Relaxed crystal structures

BiAlTe3 (R3m), relaxed in r2SCAN+rVV10:
{"group": "R3m", "cell": {"a": 4.297, "c": 32.022}, "sites": [["Te", "3a", 0, 0, 0], ["Bi", "3a", 0, 0, 0.7217], ["Te", "3a", 0, 0, 0.4503], ["Al", "3a", 0, 0, 0.5296], ["Te", "3a", 0, 0, 0.2314]]}

BiInTe3 (R3m), relaxed in r2SCAN+rVV10:
{"group": "R3m", "cell": {"a": 4.436, "c": 31.816}, "sites": [["Te", "3a", 0, 0, 0], ["Bi", "3a", 0, 0, 0.7202], ["Te", "3a", 0, 0, 0.4463], ["In", "3a", 0, 0, 0.5324], ["Te", "3a", 0, 0, 0.2389]]}

PbBi2Te4 (R3m), relaxed in r2SCAN+rVV10:
{"group": "R3m", "cell": {"a": 4.435, "c": 42.825}, "sites": [["Te", "3a", 0, 0, 0], ["Pb", "3a", 0, 0, 0.7047], ["Te", "3a", 0, 0, 0.4293], ["Bi", "3a", 0, 0, 0.1366], ["Te", "3a", 0, 0, 0.8484], ["Bi", "3a", 0, 0, 0.5642], ["Te", "3a", 0, 0, 0.2698]]}

Bi2ZnTe4 (R3m), relaxed in r2SCAN+rVV10:
{"group": "R3m", "cell": {"a": 4.359, "c": 43.03}, "sites": [["Te", "3a", 0, 0, 0], ["Bi", "3a", 0, 0, 0.7064], ["Te", "3a", 0, 0, 0.4223], ["Bi", "3a", 0, 0, 0.1354], ["Te", "3a", 0, 0, 0.8427], ["Zn", "3a", 0, 0, 0.9085], ["Te", "3a", 0, 0, 0.5911]]}

Bi2MgTe4 (P3m1), relaxed in r2SCAN+rVV10:
{"group": "P3m1", "cell": {"a": 4.461, "c": 14.064}, "sites": [["Te", "1a", 0, 0, 0], ["Bi", "1c", "2/3", "1/3", 0.1173], ["Te", "1b", "1/3", "2/3", 0.27], ["Bi", "1a", 0, 0, 0.405], ["Te", "1c", "2/3", "1/3", 0.5263], ["Mg", "1c", "2/3", "1/3", 0.7337], ["Te", "1b", "1/3", "2/3", 0.7955]]}

Bi2ZnTe4 (P3m1), relaxed in r2SCAN+rVV10:
{"group": "P3m1", "cell": {"a": 4.37, "c": 14.055}, "sites": [["Te", "1a", 0, 0, 0], ["Bi", "1c", "2/3", "1/3", 0.1208], ["Te", "1b", "1/3", "2/3", 0.2731], ["Bi", "1a", 0, 0, 0.4134], ["Te", "1c", "2/3", "1/3", 0.5376], ["Zn", "1c", "2/3", "1/3", 0.7374], ["Te", "1b", "1/3", "2/3", 0.7868]]}

PbBiInTe4 (P3m1), relaxed in r2SCAN+rVV10:
{"group": "P3m1", "cell": {"a": 4.471, "c": 14.401}, "sites": [["Te", "1a", 0, 0, 0], ["Bi", "1c", "2/3", "1/3", 0.1163], ["Te", "1b", "1/3", "2/3", 0.2527], ["Pb", "1a", 0, 0, 0.3921], ["Te", "1c", "2/3", "1/3", 0.5162], ["In", "1c", "2/3", "1/3", 0.7063], ["Te", "1b", "1/3", "2/3", 0.7929]]}

BiInTe3 (P3m1), relaxed in r2SCAN+rVV10:
{"group": "P3m1", "cell": {"a": 4.418, "c": 10.76}, "sites": [["Te", "1a", 0, 0, 0], ["Bi", "1c", "2/3", "1/3", 0.1599], ["Te", "1b", "1/3", "2/3", 0.3365], ["In", "1b", "1/3", "2/3", 0.5906], ["Te", "1c", "2/3", "1/3", 0.7096]]}

BiIn3Te6 (Pm), relaxed in r2SCAN+rVV10:
{"group": "Pm", "cell": {"a": 7.61, "b": 4.391, "c": 10.574, "beta": 90.51}, "sites": [["Te", "1a", 0.99, 0, 0], ["Te", "1b", 0.5117, 0.5, -0.0086], ["Bi", "1a", 0.339, 0, 0.1493], ["In", "1b", 0.8344, 0.5, 0.1428], ["Te", "1a", 0.6882, 0, 0.3148], ["Te", "1b", 0.1561, 0.5, 0.3192], ["In", "1a", 0.6652, 0, 0.574], ["In", "1b", 0.1624, 0.5, 0.5775], ["Te", "1a", 0.3337, 0, 0.6975], ["Te", "1b", 0.8309, 0.5, 0.6988]]}

PbBi2ZnTe5 (R3m), relaxed in r2SCAN+rVV10:
{"group": "R3m", "cell": {"a": 4.41, "c": 53.545}, "sites": [["Te", "3a", 0, 0, 0], ["Bi", "3a", 0, 0, 0.3645], ["Te", "3a", 0, 0, 0.7375], ["Pb", "3a", 0, 0, 0.1059], ["Te", "3a", 0, 0, 0.4777], ["Bi", "3a", 0, 0, 0.8475], ["Te", "3a", 0, 0, 0.2129], ["Zn", "3a", 0, 0, 0.2653], ["Te", "3a", 0, 0, 0.6112]]}

PbBi2HgTe5 (R3m), relaxed in r2SCAN+rVV10:
{"group": "R3m", "cell": {"a": 4.506, "c": 53.439}, "sites": [["Te", "3a", 0, 0, 0], ["Bi", "3a", 0, 0, 0.3637], ["Te", "3a", 0, 0, 0.7361], ["Pb", "3a", 0, 0, 0.1037], ["Te", "3a", 0, 0, 0.4749], ["Bi", "3a", 0, 0, 0.844], ["Te", "3a", 0, 0, 0.2086], ["Hg", "3a", 0, 0, 0.2648], ["Te", "3a", 0, 0, 0.615]]}

BiInTe3 (P3m1), relaxed in rev-vdW-DF2:
{"group": "P3m1", "cell": {"a": 4.449, "c": 10.666}, "sites": [["Te", "1a", 0, 0, 0], ["Bi", "1c", "2/3", "1/3", 0.1635], ["Te", "1b", "1/3", "2/3", 0.3407], ["In", "1b", "1/3", "2/3", 0.6008], ["Te", "1c", "2/3", "1/3", 0.7232]]}
